Relaxed structures: I-43m Li3NbO4(100) on I4/mmm Ba2SnO4(001)

1 cell of Li3NbO4(100) on 4 of Ba2SnO4(001), with [001] along [010]; the film is strained by −0.9% and −0.9% in the plane and +1.1% along its normal. The learned potential PET-MAD placed the film on the substrate, for up to three pairs of terminations. DFT then relaxed up to 6 Å on each side of the interface, with the rest of the substrate held and the rest of the film rigid, and the same atoms of each slab alone.

The interface (24 Ba, 60 Li, 20 Nb, 128 O and 12 Sn atoms), relaxed in r2SCAN+rVV10:
244
Lattice="8.2876 0 0 0 8.2876 0 0 0 53.76" pbc="T T F"
O 4.139 0.004 7.374
O 8.283 0.004 7.374
O 4.139 4.147 7.374
O 8.283 4.147 7.374
Ba 2.072 2.072 7.472
Ba 6.216 2.072 7.472
Ba 2.072 6.216 7.472
Ba 6.216 6.216 7.472
O 2.069 0.001 9.416
Sn 4.14 0.001 9.414
O 6.213 0.001 9.416
Sn 8.284 0.001 9.414
O 4.142 2.074 9.417
O 8.286 2.074 9.417
O 2.069 4.144 9.416
Sn 4.14 4.145 9.414
O 6.213 4.144 9.416
Sn 8.284 4.145 9.414
O 4.142 6.217 9.417
O 8.286 6.217 9.417
Ba 2.067 2.071 11.359
Ba 6.211 2.071 11.359
Ba 2.067 6.215 11.359
Ba 6.211 6.215 11.359
O -0.001 0.005 11.483
O 4.143 0.005 11.483
O -0.001 4.149 11.483
O 4.143 4.149 11.483
O 2.072 2.072 13.979
O 6.216 2.072 13.979
O 2.072 6.216 13.979
O 6.216 6.216 13.979
Ba 0 0 14.104
Ba 4.144 0 14.104
Ba 0 4.144 14.104
Ba 4.144 4.144 14.104
O 2.072 0 16.05
O 6.216 0 16.05
O 0 2.072 16.05
Sn 2.072 2.072 16.05
O 4.144 2.072 16.05
Sn 6.216 2.072 16.05
O 2.072 4.144 16.05
O 6.216 4.144 16.05
O 0 6.216 16.05
Sn 2.072 6.216 16.05
O 4.144 6.216 16.05
Sn 6.216 6.216 16.05
Ba 0 0 17.996
Ba 4.144 0 17.996
Ba 0 4.144 17.996
Ba 4.144 4.144 17.996
O 2.072 2.072 18.121
O 6.216 2.072 18.121
O 2.072 6.216 18.121
O 6.216 6.216 18.121
O 4.128 0.012 20.628
O 4.164 4.123 20.596
O 8.276 4.159 20.628
O 0.019 8.268 20.622
Ba 6.217 2.07 20.729
Ba 2.066 6.221 20.743
Ba 2.072 2.063 20.752
Ba 6.224 6.215 20.752
O 2.075 4.145 22.632
O 4.142 6.212 22.632
O 0.002 2.047 22.696
O 4.141 2.067 22.677
Sn 0.012 4.149 22.687
Sn 4.139 4.148 22.657
O 6.22 4.146 22.677
Sn 0.007 8.28 22.697
Sn 4.138 8.275 22.687
O 6.24 8.285 22.696
O 0.001 6.237 22.754
O 2.05 8.286 22.754
Ba 6.206 2.081 24.509
Ba 2.107 2.112 24.713
O 0.055 4.119 24.692
O 4.104 4.183 24.692
Ba 2.114 6.173 24.68
Ba 6.175 6.181 24.713
O 4.167 8.231 24.692
O 8.255 0.032 24.886
Li 4.236 0 26.589
Li -0.001 4.048 26.589
Li 4.141 4.146 26.644
O 1.935 0.077 26.986
O 6.242 0.245 26.988
O 8.039 2.044 26.987
O 8.212 6.352 26.986
Nb 0.022 8.265 26.983
O 4.281 2.069 27.08
O 6.216 4.004 27.083
O 2.053 4.171 27.304
O 4.111 6.233 27.304
Li 1.953 6.332 27.519
Li 2.513 1.771 27.596
Nb 6.106 2.179 27.583
Li 6.519 5.772 27.596
O 8.259 0.027 28.981
Nb 1.911 4.024 29.151
Nb 4.262 6.374 29.15
Li 1.948 0.088 29.373
O 2.091 2.148 29.38
O 6.179 2.105 29.417
O 0.08 4.16 29.42
O 2.122 6.163 29.401
O 6.137 6.195 29.378
Li 8.199 6.339 29.373
O 4.125 8.205 29.421
Li 0.015 1.958 29.54
O 4.023 4.263 29.5
Li 6.329 8.269 29.538
Li 4.094 1.879 29.57
Li 6.405 4.191 29.568
Li 8.261 0.028 31.381
Li 4.083 0.11 31.435
Li 2.084 1.935 31.435
Li 6.224 2.059 31.392
Li 8.172 4.201 31.435
O 2.123 4.261 31.371
O 0.072 6.243 31.437
O 4.024 6.163 31.37
Li 6.353 6.2 31.433
O 2.043 8.214 31.439
O 4.102 2.175 31.498
O 6.111 4.184 31.497
O 6.233 0.019 31.584
O 8.262 2.056 31.585
Nb 4.24 4.045 31.619
Nb 1.939 6.347 31.626
Nb 0.106 2.224 33.45
Nb 6.063 8.176 33.448
O 4.111 4.182 33.491
O 2.059 6.22 33.488
O 4.203 0.026 33.608
Li 2.197 0.059 33.63
O 1.967 2.085 33.605
Li 3.974 2.054 33.63
O 8.251 4.083 33.61
Li 6.222 4.315 33.629
Li 8.236 6.089 33.63
O 6.207 6.317 33.609
O 8.185 0.114 33.693
O 6.272 2.001 33.695
Li 2.086 4.195 33.762
Li 4.085 6.204 33.763
Li 4.089 4.202 35.532
Li 2.08 6.202 35.531
O 6.286 0.1 35.601
O 8.171 2.013 35.6
O 1.968 0.035 35.684
Li 3.973 0.049 35.664
Li 2.2 2.061 35.664
O 4.201 2.076 35.685
O 6.202 4.083 35.688
Li 8.229 4.312 35.665
Li 6.23 6.088 35.666
O 8.258 6.319 35.689
Nb 6.06 2.224 35.845
O 2.067 4.175 35.805
O 4.104 6.226 35.805
Nb 0.108 8.179 35.848
O 8.255 0.038 37.715
O 6.203 2.076 37.712
Nb 1.919 4.032 37.671
Nb 4.25 6.368 37.673
O 2.063 2.174 37.832
O 0.059 4.17 37.831
O 6.111 6.229 37.829
O 4.107 8.227 37.834
Li 2.078 0.171 37.853
Li 4.092 1.945 37.854
Li 6.341 4.203 37.853
O 4.041 4.257 37.917
O 2.128 6.144 37.919
Li 8.117 6.198 37.853
Li 6.23 0.051 37.986
Li 8.229 2.06 37.986
Li 8.233 0.058 39.756
Li 6.223 2.058 39.754
O 2.142 4.244 39.825
O 4.028 6.157 39.824
Li 4.085 0.169 39.888
Li 2.086 1.944 39.89
O 4.115 2.175 39.912
O 6.112 4.179 39.908
Li 8.117 4.192 39.887
O 0.058 6.22 39.909
Li 6.343 6.205 39.887
O 2.058 8.227 39.911
O 6.211 0.031 40.028
O 8.247 2.082 40.029
Nb 4.252 4.035 40.071
Nb 1.917 6.367 40.069
Nb 0.106 2.224 41.897
O 4.111 4.182 41.938
O 2.059 6.22 41.936
Nb 6.063 8.176 41.895
O 4.201 0.029 42.047
O 1.969 2.082 42.046
O 6.202 6.315 42.048
Li 2.192 0.06 42.077
O 8.177 0.109 42.131
O 6.28 2.004 42.132
Li 3.98 2.051 42.076
O 8.255 4.085 42.05
Li 6.231 4.308 42.077
Li 8.227 6.092 42.076
Li 2.075 4.187 42.177
Li 4.095 6.211 42.18
Li 4.098 4.185 43.922
Li 2.072 6.212 43.928
O 1.979 0.027 44.123
Li 3.972 0.061 44.099
O 6.276 0.102 44.051
Li 2.203 2.047 44.098
O 8.182 2.009 44.05
O 4.193 2.084 44.126
O 6.202 4.092 44.127
Li 8.225 4.312 44.099
Li 6.237 6.082 44.1
O 8.258 6.307 44.125
O 2.047 4.157 44.204
O 4.127 6.238 44.204
Nb 6.055 2.23 44.296
Nb 0.117 8.168 44.293
O 8.26 0.024 46.139
O 6.2 2.084 46.141
Nb 1.981 4.09 46.056
Nb 4.194 6.303 46.057
Li 6.189 0.009 46.297
Li 2.103 0.144 46.31
Li 4.073 1.964 46.317
Li 8.276 2.094 46.3
O 2.089 2.225 46.343
O 0.116 4.202 46.344
Li 6.329 4.215 46.315
O 6.06 6.195 46.342
Li 8.149 6.186 46.309
O 4.084 8.169 46.347
O 3.99 4.294 46.412
O 2.176 6.107 46.396

The strained slab of I-43m Li3NbO4(100) alone (60 Li, 20 Nb and 80 O atoms), relaxed in r2SCAN+rVV10:
160
Lattice="8.2876 0 0 0 8.2876 0 0 0 33.6" pbc="T T F"
O 6.326 0.152 7.131
O 8.13 1.956 7.124
O 1.913 0.06 7.211
Li 3.999 0.067 7.231
Li 2.18 2.042 7.229
O 4.258 2.05 7.21
O 6.234 4.026 7.21
Li 4.133 4.153 7.24
Li 8.217 4.289 7.229
Li 6.243 6.108 7.23
Li 2.04 6.246 7.239
O 8.225 6.372 7.21
O 2.058 4.17 7.407
O 4.114 6.227 7.408
Nb 6.124 2.16 7.495
Nb 0.048 8.238 7.495
O 8.265 0.021 9.346
O 6.194 2.091 9.346
Nb 1.915 4.027 9.252
Nb 4.257 6.37 9.252
Li 2.09 0.169 9.447
Li 4.081 1.943 9.448
O 2.056 2.165 9.426
O 0.052 4.169 9.425
Li 6.342 4.203 9.448
O 6.12 6.228 9.425
Li 8.117 6.194 9.445
O 4.116 8.232 9.426
O 4.041 4.243 9.499
O 2.13 6.154 9.498
Li 6.215 0.04 9.626
Li 8.244 2.071 9.63
Li 8.245 0.042 11.38
Li 6.212 2.07 11.38
O 2.135 4.248 11.421
O 4.036 6.151 11.42
Li 4.083 0.164 11.478
Li 2.087 1.947 11.48
O 4.109 2.176 11.507
O 6.109 4.176 11.505
Li 8.119 4.201 11.479
O 0.061 6.223 11.504
Li 6.341 6.197 11.478
O 2.062 8.223 11.505
O 6.21 0.034 11.624
O 8.246 2.078 11.625
Nb 4.247 4.038 11.664
Nb 1.923 6.361 11.662
Nb 0.106 2.224 13.489
O 4.111 4.182 13.53
O 2.059 6.219 13.528
Nb 6.063 8.175 13.487
O 4.203 0.026 13.647
O 1.967 2.084 13.645
O 8.251 4.083 13.649
O 6.207 6.317 13.648
Li 2.197 0.059 13.669
O 8.185 0.113 13.732
O 6.272 2 13.735
Li 3.974 2.054 13.669
Li 6.222 4.314 13.669
Li 8.236 6.089 13.669
Li 2.086 4.195 13.802
Li 4.085 6.204 13.802
O 6.286 0.099 15.64
O 8.171 2.013 15.639
Li 4.089 4.202 15.571
Li 2.08 6.202 15.57
O 1.968 0.035 15.724
Li 3.973 0.048 15.703
Li 2.2 2.061 15.703
O 4.201 2.076 15.725
O 6.202 4.083 15.727
Li 8.229 4.312 15.704
Li 6.23 6.087 15.706
O 8.258 6.319 15.728
O 2.067 4.175 15.844
O 4.104 6.226 15.845
Nb 6.06 2.223 15.884
Nb 0.108 8.179 15.887
Nb 1.919 4.031 17.711
Nb 4.25 6.367 17.713
O 8.255 0.038 17.754
O 6.203 2.076 17.752
Li 2.078 0.171 17.892
Li 4.092 1.945 17.893
O 2.063 2.173 17.872
O 0.059 4.17 17.871
Li 6.341 4.202 17.893
O 6.111 6.228 17.868
Li 8.117 6.198 17.893
O 4.107 8.227 17.873
Li 6.23 0.051 18.025
Li 8.229 2.06 18.026
O 4.041 4.257 17.956
O 2.128 6.144 17.958
Li 8.233 0.058 19.795
Li 6.223 2.058 19.794
Li 4.085 0.168 19.928
Li 2.086 1.944 19.929
O 2.142 4.243 19.864
O 6.112 4.179 19.948
Li 8.117 4.192 19.927
O 0.058 6.22 19.948
O 4.028 6.156 19.863
Li 6.343 6.205 19.927
O 4.115 2.175 19.952
O 2.058 8.226 19.951
O 6.211 0.031 20.068
O 8.247 2.082 20.069
Nb 4.252 4.035 20.111
Nb 1.917 6.367 20.108
Nb 0.106 2.224 21.936
Nb 6.063 8.175 21.934
O 4.111 4.182 21.978
O 2.059 6.219 21.975
O 4.201 0.028 22.087
Li 2.192 0.059 22.116
O 1.969 2.082 22.086
Li 3.98 2.051 22.115
O 8.255 4.085 22.089
Li 6.231 4.308 22.116
Li 8.227 6.091 22.115
O 6.202 6.315 22.088
O 8.177 0.109 22.17
O 6.28 2.004 22.171
Li 2.075 4.186 22.216
Li 4.095 6.211 22.219
Li 4.098 4.184 23.962
Li 2.072 6.211 23.967
Li 3.972 0.06 24.138
O 6.276 0.102 24.09
Li 2.203 2.047 24.138
O 8.182 2.009 24.09
Li 8.225 4.312 24.139
Li 6.237 6.081 24.14
O 1.979 0.027 24.162
O 4.193 2.084 24.165
O 6.202 4.091 24.167
O 2.047 4.156 24.243
O 4.127 6.238 24.244
O 8.258 6.307 24.165
Nb 6.055 2.23 24.335
Nb 0.117 8.168 24.333
Nb 1.981 4.09 26.096
Nb 4.194 6.303 26.096
O 8.26 0.024 26.179
O 6.2 2.084 26.181
Li 6.189 0.009 26.336
Li 2.103 0.144 26.349
Li 8.276 2.094 26.339
Li 8.149 6.185 26.348
Li 4.073 1.963 26.357
O 2.089 2.224 26.383
O 0.116 4.201 26.384
Li 6.329 4.215 26.354
O 2.176 6.106 26.435
O 6.06 6.194 26.381
O 4.084 8.168 26.387
O 3.99 4.293 26.452
